Relaxed structures from a DFT study of CHCHCHCHCHO adsorbed on Ru(0001)

They can include metastable forms and reference structures, such as a clean host or a free molecule. Learned potentials proposed many of the starting structures, and made any amorphous part.

A slab (C5H5ORu64), relaxed in rev-vdW-DF2 with the first 32 atoms held:
75
Lattice="10.8425 0 0 -5.4212 9.3898 0 0 0 22.5" pbc="T T F"
Ru 0 1.565 6
Ru 2.711 1.565 6
Ru 5.421 1.565 6
Ru 8.132 1.565 6
Ru -1.355 3.912 6
Ru 1.355 3.912 6
Ru 4.066 3.912 6
Ru 6.777 3.912 6
Ru -2.711 6.26 6
Ru 0 6.26 6
Ru 2.711 6.26 6
Ru 5.421 6.26 6
Ru -4.066 8.607 6
Ru -1.355 8.607 6
Ru 1.355 8.607 6
Ru 4.066 8.607 6
Ru 1.355 0.783 8.138
Ru 4.066 0.783 8.138
Ru 6.777 0.783 8.138
Ru 9.487 0.783 8.138
Ru 0 3.13 8.138
Ru 2.711 3.13 8.138
Ru 5.421 3.13 8.138
Ru 8.132 3.13 8.138
Ru -1.355 5.477 8.138
Ru 1.355 5.477 8.138
Ru 4.066 5.477 8.138
Ru 6.777 5.477 8.138
Ru -2.711 7.825 8.138
Ru 0 7.825 8.138
Ru 2.711 7.825 8.138
Ru 5.421 7.825 8.138
Ru 8.144 1.573 10.231
Ru 0.007 1.562 10.274
Ru 2.713 1.563 10.278
Ru 5.426 1.552 10.259
Ru -1.347 3.911 10.259
Ru 1.368 3.908 10.268
Ru 4.065 3.914 10.258
Ru 6.791 3.903 10.269
Ru -2.704 6.254 10.268
Ru 0.006 6.261 10.278
Ru 2.722 6.257 10.275
Ru 5.426 6.257 10.275
Ru -4.059 8.606 10.269
Ru -1.347 8.6 10.269
Ru 1.362 8.604 10.264
Ru 4.076 8.613 10.281
Ru 4.035 0.733 12.328
Ru 1.351 0.764 12.323
Ru 0.019 3.153 12.314
Ru -1.362 5.462 12.331
Ru 1.335 5.5 12.318
Ru 6.828 5.491 12.319
Ru -2.709 7.826 12.326
Ru 0.009 7.803 12.331
Ru 2.714 7.783 12.324
Ru 5.429 7.824 12.331
Ru 6.759 0.745 12.373
Ru 9.515 0.759 12.371
Ru 2.696 3.129 12.365
Ru 5.423 3.156 12.382
Ru 8.158 3.187 12.396
Ru 4.074 5.523 12.354
C 8.101 1.709 13.82
H 9.073 1.241 14.245
C 4.185 3.879 14.339
O 3.07 3.188 14.397
C 6.937 1.191 14.497
C 5.659 1.874 14.46
C 5.493 3.299 14.526
H 4.111 4.997 14.503
H 4.781 1.269 14.738
H 6.312 3.938 14.863
H 7.029 0.311 15.142

A slab (C5H5ORu64), relaxed in rev-vdW-DF2 with the first 32 atoms held:
75
Lattice="10.8425 0 0 -5.4212 9.3898 0 0 0 22.5" pbc="T T F"
Ru 0 1.565 6
Ru 2.711 1.565 6
Ru 5.421 1.565 6
Ru 8.132 1.565 6
Ru -1.355 3.912 6
Ru 1.355 3.912 6
Ru 4.066 3.912 6
Ru 6.777 3.912 6
Ru -2.711 6.26 6
Ru 0 6.26 6
Ru 2.711 6.26 6
Ru 5.421 6.26 6
Ru -4.066 8.607 6
Ru -1.355 8.607 6
Ru 1.355 8.607 6
Ru 4.066 8.607 6
Ru 1.355 0.783 8.138
Ru 4.066 0.783 8.138
Ru 6.777 0.783 8.138
Ru 9.487 0.783 8.138
Ru 0 3.13 8.138
Ru 2.711 3.13 8.138
Ru 5.421 3.13 8.138
Ru 8.132 3.13 8.138
Ru -1.355 5.477 8.138
Ru 1.355 5.477 8.138
Ru 4.066 5.477 8.138
Ru 6.777 5.477 8.138
Ru -2.711 7.825 8.138
Ru 0 7.825 8.138
Ru 2.711 7.825 8.138
Ru 5.421 7.825 8.138
Ru 5.425 1.566 10.208
Ru 4.069 8.6 10.25
Ru 0.017 1.575 10.263
Ru 2.719 1.551 10.275
Ru 8.129 1.557 10.277
Ru -1.357 3.905 10.279
Ru 1.358 3.912 10.276
Ru 4.062 3.918 10.26
Ru 6.79 3.906 10.27
Ru -2.698 6.253 10.272
Ru 0.004 6.25 10.277
Ru 2.718 6.266 10.289
Ru 5.425 6.25 10.271
Ru -4.058 8.605 10.261
Ru -1.344 8.605 10.276
Ru 1.354 8.597 10.271
Ru 9.518 0.713 12.309
Ru 1.377 0.785 12.318
Ru 0.027 3.138 12.321
Ru 2.673 3.142 12.32
Ru -1.353 5.487 12.337
Ru 1.361 5.473 12.331
Ru 4.072 5.473 12.328
Ru 6.795 5.501 12.325
Ru -2.699 7.822 12.328
Ru -0.016 7.762 12.332
Ru 5.464 7.795 12.309
Ru 4.024 0.774 12.365
Ru 5.407 3.195 12.354
Ru 2.753 7.872 12.395
Ru 6.786 0.743 12.455
Ru 8.157 3.128 12.477
C 5.427 1.608 13.757
O 3.417 9.171 14.086
H 4.511 1.06 14.227
C 7.784 0.658 14.352
C 8.212 2.08 14.502
C 5.816 2.794 14.475
C 7.238 3.106 14.611
H 9.204 2.255 14.935
H 7.123 0.263 15.143
H 7.5 4.034 15.125
H 5.114 3.286 15.157

A slab (C5H5ORu64), relaxed in rev-vdW-DF2 with the first 32 atoms held:
75
Lattice="10.8425 0 0 -5.4212 9.3898 0 0 0 22.5" pbc="T T F"
Ru 0 1.565 6
Ru 2.711 1.565 6
Ru 5.421 1.565 6
Ru 8.132 1.565 6
Ru -1.355 3.912 6
Ru 1.355 3.912 6
Ru 4.066 3.912 6
Ru 6.777 3.912 6
Ru -2.711 6.26 6
Ru 0 6.26 6
Ru 2.711 6.26 6
Ru 5.421 6.26 6
Ru -4.066 8.607 6
Ru -1.355 8.607 6
Ru 1.355 8.607 6
Ru 4.066 8.607 6
Ru 1.355 0.783 8.138
Ru 4.066 0.783 8.138
Ru 6.777 0.783 8.138
Ru 9.487 0.783 8.138
Ru 0 3.13 8.138
Ru 2.711 3.13 8.138
Ru 5.421 3.13 8.138
Ru 8.132 3.13 8.138
Ru -1.355 5.477 8.138
Ru 1.355 5.477 8.138
Ru 4.066 5.477 8.138
Ru 6.777 5.477 8.138
Ru -2.711 7.825 8.138
Ru 0 7.825 8.138
Ru 2.711 7.825 8.138
Ru 5.421 7.825 8.138
Ru -4.066 8.609 10.236
Ru 0.01 1.566 10.27
Ru 2.716 1.556 10.262
Ru 5.432 1.557 10.263
Ru 8.132 1.558 10.271
Ru -1.348 3.898 10.265
Ru 1.359 3.909 10.275
Ru 4.078 3.903 10.27
Ru 6.783 3.911 10.263
Ru -2.711 6.268 10.269
Ru 0.012 6.261 10.263
Ru 2.721 6.255 10.279
Ru 5.423 6.267 10.262
Ru -1.357 8.607 10.277
Ru 1.368 8.599 10.289
Ru 4.075 8.601 10.277
Ru 6.795 0.731 12.333
Ru 1.372 0.769 12.328
Ru 4.055 0.8 12.321
Ru 9.513 0.762 12.325
Ru 0.047 3.099 12.329
Ru 2.692 3.125 12.321
Ru 1.394 5.456 12.323
Ru 4.062 5.492 12.318
Ru 6.751 5.501 12.335
Ru 2.744 7.82 12.337
Ru 5.439 7.832 12.322
Ru 5.412 3.128 12.357
Ru 8.149 3.1 12.386
Ru -1.313 5.477 12.378
Ru -2.675 7.836 12.409
Ru 0.024 7.853 12.359
C -1.557 7.048 13.949
C -2.787 4.88 14.225
H 7.037 5.403 14.28
O 5.645 3.212 14.398
H -0.737 7.656 14.428
C 6.843 2.692 14.506
C -1.663 5.739 14.522
C 8.045 3.468 14.552
H 6.913 1.629 14.817
H 8.918 3.027 15.043
H -0.902 5.378 15.225

A slab (C5H5ORu64), relaxed in rev-vdW-DF2 with the first 32 atoms held:
75
Lattice="10.8425 0 0 -5.4212 9.3898 0 0 0 22.5" pbc="T T F"
Ru 0 1.565 6
Ru 2.711 1.565 6
Ru 5.421 1.565 6
Ru 8.132 1.565 6
Ru -1.355 3.912 6
Ru 1.355 3.912 6
Ru 4.066 3.912 6
Ru 6.777 3.912 6
Ru -2.711 6.26 6
Ru 0 6.26 6
Ru 2.711 6.26 6
Ru 5.421 6.26 6
Ru -4.066 8.607 6
Ru -1.355 8.607 6
Ru 1.355 8.607 6
Ru 4.066 8.607 6
Ru 1.355 0.783 8.138
Ru 4.066 0.783 8.138
Ru 6.777 0.783 8.138
Ru 9.487 0.783 8.138
Ru 0 3.13 8.138
Ru 2.711 3.13 8.138
Ru 5.421 3.13 8.138
Ru 8.132 3.13 8.138
Ru -1.355 5.477 8.138
Ru 1.355 5.477 8.138
Ru 4.066 5.477 8.138
Ru 6.777 5.477 8.138
Ru -2.711 7.825 8.138
Ru 0 7.825 8.138
Ru 2.711 7.825 8.138
Ru 5.421 7.825 8.138
Ru 5.427 1.57 10.24
Ru -2.709 6.26 10.238
Ru -0.002 1.566 10.28
Ru 2.725 1.557 10.27
Ru 8.139 1.564 10.278
Ru -1.35 3.904 10.262
Ru 1.358 3.911 10.266
Ru 4.076 3.904 10.262
Ru 6.775 3.912 10.273
Ru 0.003 6.264 10.263
Ru 2.713 6.258 10.267
Ru 5.432 6.251 10.271
Ru -4.049 8.603 10.283
Ru -1.364 8.605 10.271
Ru 1.359 8.609 10.266
Ru 4.069 8.603 10.277
Ru 1.325 0.803 12.323
Ru 6.798 0.798 12.317
Ru 9.467 0.788 12.334
Ru 0.012 3.115 12.32
Ru 2.716 3.143 12.328
Ru 5.405 3.114 12.33
Ru 8.128 3.098 12.32
Ru 1.392 5.46 12.317
Ru 4.053 5.466 12.323
Ru 6.772 5.521 12.347
Ru 2.727 7.822 12.322
Ru 5.381 7.844 12.318
Ru 4.013 0.791 12.378
Ru -1.326 5.424 12.39
Ru 0.06 7.827 12.408
Ru -2.785 7.84 12.527
C -1.977 9.054 14.013
O -3.332 6.507 14.131
C -2.3 5.652 14.396
C -0.925 5.977 14.549
C -0.666 8.586 14.451
C -0.198 7.242 14.56
H 2.766 0.095 14.769
H -2.634 4.71 14.852
H -0.018 9.324 14.946
H -0.359 5.154 14.997
H 0.791 7.152 15.021

A slab (C5H5ORu64), relaxed in rev-vdW-DF2 with the first 32 atoms held:
75
Lattice="10.8425 0 0 -5.4212 9.3898 0 0 0 22.5" pbc="T T F"
Ru 0 1.565 6
Ru 2.711 1.565 6
Ru 5.421 1.565 6
Ru 8.132 1.565 6
Ru -1.355 3.912 6
Ru 1.355 3.912 6
Ru 4.066 3.912 6
Ru 6.777 3.912 6
Ru -2.711 6.26 6
Ru 0 6.26 6
Ru 2.711 6.26 6
Ru 5.421 6.26 6
Ru -4.066 8.607 6
Ru -1.355 8.607 6
Ru 1.355 8.607 6
Ru 4.066 8.607 6
Ru 1.355 0.783 8.138
Ru 4.066 0.783 8.138
Ru 6.777 0.783 8.138
Ru 9.487 0.783 8.138
Ru 0 3.13 8.138
Ru 2.711 3.13 8.138
Ru 5.421 3.13 8.138
Ru 8.132 3.13 8.138
Ru -1.355 5.477 8.138
Ru 1.355 5.477 8.138
Ru 4.066 5.477 8.138
Ru 6.777 5.477 8.138
Ru -2.711 7.825 8.138
Ru 0 7.825 8.138
Ru 2.711 7.825 8.138
Ru 5.421 7.825 8.138
Ru -1.349 8.627 10.24
Ru 0.008 1.558 10.268
Ru 2.73 1.555 10.277
Ru 5.424 1.563 10.255
Ru 8.149 1.559 10.273
Ru -1.346 3.906 10.276
Ru 1.367 3.907 10.269
Ru 4.072 3.907 10.27
Ru 6.781 3.909 10.275
Ru -2.702 6.254 10.26
Ru 0.014 6.259 10.285
Ru 2.718 6.254 10.259
Ru 5.426 6.254 10.274
Ru -4.065 8.594 10.259
Ru 1.362 8.605 10.275
Ru 4.071 8.603 10.27
Ru 6.818 0.806 12.324
Ru 9.465 0.775 12.324
Ru -0.031 3.147 12.316
Ru 5.449 3.125 12.323
Ru 8.134 3.129 12.326
Ru -1.349 5.429 12.319
Ru 1.343 5.486 12.319
Ru 4.086 5.498 12.321
Ru 6.78 5.459 12.324
Ru 2.714 7.829 12.327
Ru 5.385 7.805 12.329
Ru 1.316 0.772 12.405
Ru 4.117 0.821 12.435
Ru 2.741 3.162 12.387
Ru -2.747 7.778 12.366
Ru 0.028 7.799 12.362
C -1.37 8.66 13.773
H -0.42 8.135 14.213
C 2.7 1.982 14.438
O 2.556 3.28 14.449
C 1.548 1.099 14.543
C -2.557 8.263 14.488
C -3.764 9.065 14.56
H 3.699 1.578 14.708
H 0.635 1.55 14.946
H -4.638 8.531 14.952
H -2.52 7.38 15.137
